Relaxed crystal structures

Ni7Pd (Fm-3m), relaxed in r2SCAN:
{"group": "Fm-3m", "cell": {"a": 7.1}, "sites": [["Ni", "4a", 0, 0, 0], ["Ni", "24d", 0, 0.25, 0.25], ["Pd", "4b", 0.5, 0.5, 0.5]]}

Fe4Ni15Rh (P4/mmm), relaxed in r2SCAN:
{"group": "P4/mmm", "cell": {"a": 3.529, "c": 17.65}, "sites": [["Fe", "2g", 0, 0, 0.2027], ["Fe", "2g", 0, 0, 0.4009], ["Ni", "1c", 0.5, 0.5, 0], ["Ni", "2e", 0, 0.5, 0.5], ["Ni", "2h", 0.5, 0.5, 0.2026], ["Ni", "2h", 0.5, 0.5, 0.4009], ["Ni", "4i", 0, 0.5, 0.1039], ["Ni", "4i", 0, 0.5, 0.3018], ["Rh", "1a", 0, 0, 0]]}

ScNi4Au (F-43m), relaxed in r2SCAN:
{"group": "F-43m", "cell": {"a": 6.765}, "sites": [["Sc", "4a", 0, 0, 0], ["Ni", "16e", 0.6245, 0.6245, 0.6245], ["Au", "4c", 0.25, 0.25, 0.25]]}

CaNi3 (R-3m), relaxed in r2SCAN:
{"group": "R-3m", "cell": {"a": 4.95, "c": 24.049}, "sites": [["Ca", "3a", 0, 0, 0], ["Ca", "6c", 0, 0, 0.1402], ["Ni", "3b", 0, 0, 0.5], ["Ni", "6c", 0, 0, 0.3322], ["Ni", "18h", 0.1654, 0.8346, 0.4137]]}

LiFe3Ni12 (P4/mmm), relaxed in r2SCAN:
{"group": "P4/mmm", "cell": {"a": 3.514, "c": 13.943}, "sites": [["Li", "1a", 0, 0, 0], ["Fe", "1b", 0, 0, 0.5], ["Fe", "2g", 0, 0, 0.2457], ["Ni", "1c", 0.5, 0.5, 0], ["Ni", "1d", 0.5, 0.5, 0.5], ["Ni", "2h", 0.5, 0.5, 0.2497], ["Ni", "4i", 0, 0.5, 0.1246], ["Ni", "4i", 0, 0.5, 0.3744]]}

LiFe3Ni12 (Im-3m), relaxed in r2SCAN:
{"group": "Im-3m", "cell": {"a": 7.007}, "sites": [["Li", "2a", 0, 0, 0], ["Fe", "6b", 0, 0.5, 0.5], ["Ni", "24h", 0, 0.2507, 0.2507]]}
